Relaxed structures: In0.25Ga0.75As0.4375P0.5625/In0.125Al0.875P on GaAs(001)

Each layer is strained to the substrate's lattice, and an alloy is one quasirandom cell.

A superlattice of the two layers (Al20As11Ga18In10P37), relaxed in r2SCAN:
96
Lattice="7.9917 0 0 0 7.9917 0 0 0 32.9927" pbc="T T T"
Ga 0.025 7.932 0.599
Ga 0.06 4.065 0.684
Ga 3.933 4.053 0.743
Ga 3.97 7.94 0.666
As 6.022 7.898 1.998
P 1.979 4.127 2.086
As 6.009 4.09 2.054
As 1.966 7.877 2.056
In 1.933 2.037 3.497
In 6.059 1.977 3.542
Ga 6.014 6.015 3.54
Ga 1.972 5.969 3.562
P 4.007 6.064 4.842
P 7.974 5.981 4.921
As 3.981 1.908 5.044
P 0.015 2.013 5.122
Ga 0.026 7.941 6.304
Ga 7.975 4.046 6.361
In 4.026 4.084 6.419
Ga 3.966 7.881 6.359
P 1.972 7.864 7.65
P 1.882 4.105 7.743
As 6.019 7.966 7.746
P 6.121 4.007 7.837
In 1.939 1.964 9.091
Ga 1.917 6.009 9.1
Ga 6.068 2.023 9.162
Ga 6.074 5.961 9.156
As 3.981 5.99 10.442
P 0.015 6.004 10.511
As 4.074 2 10.576
P 7.92 1.989 10.631
Ga 0.028 4.047 11.88
Ga 3.953 4.046 11.91
Ga 4.014 7.94 11.91
Ga 7.973 7.943 11.88
P 1.993 4.087 13.229
As 5.985 4.106 13.26
As 1.988 7.906 13.273
As 6.003 7.875 13.323
In 1.979 2.06 14.732
Ga 2.002 5.932 14.711
In 6.01 2.021 14.779
Ga 5.979 5.96 14.822
P 0.033 5.88 16.059
P 3.952 5.973 16.135
P 0.013 2.107 16.284
As 3.979 1.998 16.369
Al 0.025 4.058 17.577
Al 3.971 4.092 17.609
In 0.039 7.925 17.555
Al 3.96 7.88 17.592
P 6.001 4.142 18.856
P 5.905 7.856 18.919
P 1.991 4.036 18.964
P 2.089 7.963 19.042
Al 2.014 2.017 20.288
In 5.978 2.016 20.251
Al 2.004 5.984 20.348
Al 5.987 5.985 20.333
P 0.089 1.999 21.678
P 3.905 2.008 21.704
P 3.999 5.987 21.663
P 7.989 5.998 21.652
Al 0.013 4.002 22.975
Al 3.985 4.005 22.976
Al 0.013 7.991 22.98
Al 3.983 7.987 22.982
P 5.994 0.008 24.29
P 2.009 4.005 24.289
P 5.984 3.993 24.268
P 1.997 7.99 24.311
Al 2.013 2.014 25.606
Al 5.979 2.014 25.602
Al 2.011 5.985 25.598
Al 5.979 5.984 25.594
P -0.001 2.094 26.874
P 0.007 5.905 26.857
P 3.985 6.001 26.935
P 3.997 1.998 26.952
Al 0.016 4.009 28.265
Al 3.983 4.008 28.258
In 0.015 7.988 28.289
Al 3.984 7.987 28.278
P 5.99 4.084 29.536
P 2.006 3.987 29.617
P 2.105 0.018 29.724
P 5.888 7.915 29.66
Al 2.021 2.027 31.015
In 5.969 2.042 31.039
Al 2.024 5.973 30.955
Al 5.968 5.963 30.97
P 0.01 5.975 32.231
P 3.985 5.961 32.305
P 0.108 2.022 32.412
P 3.883 2.03 32.472
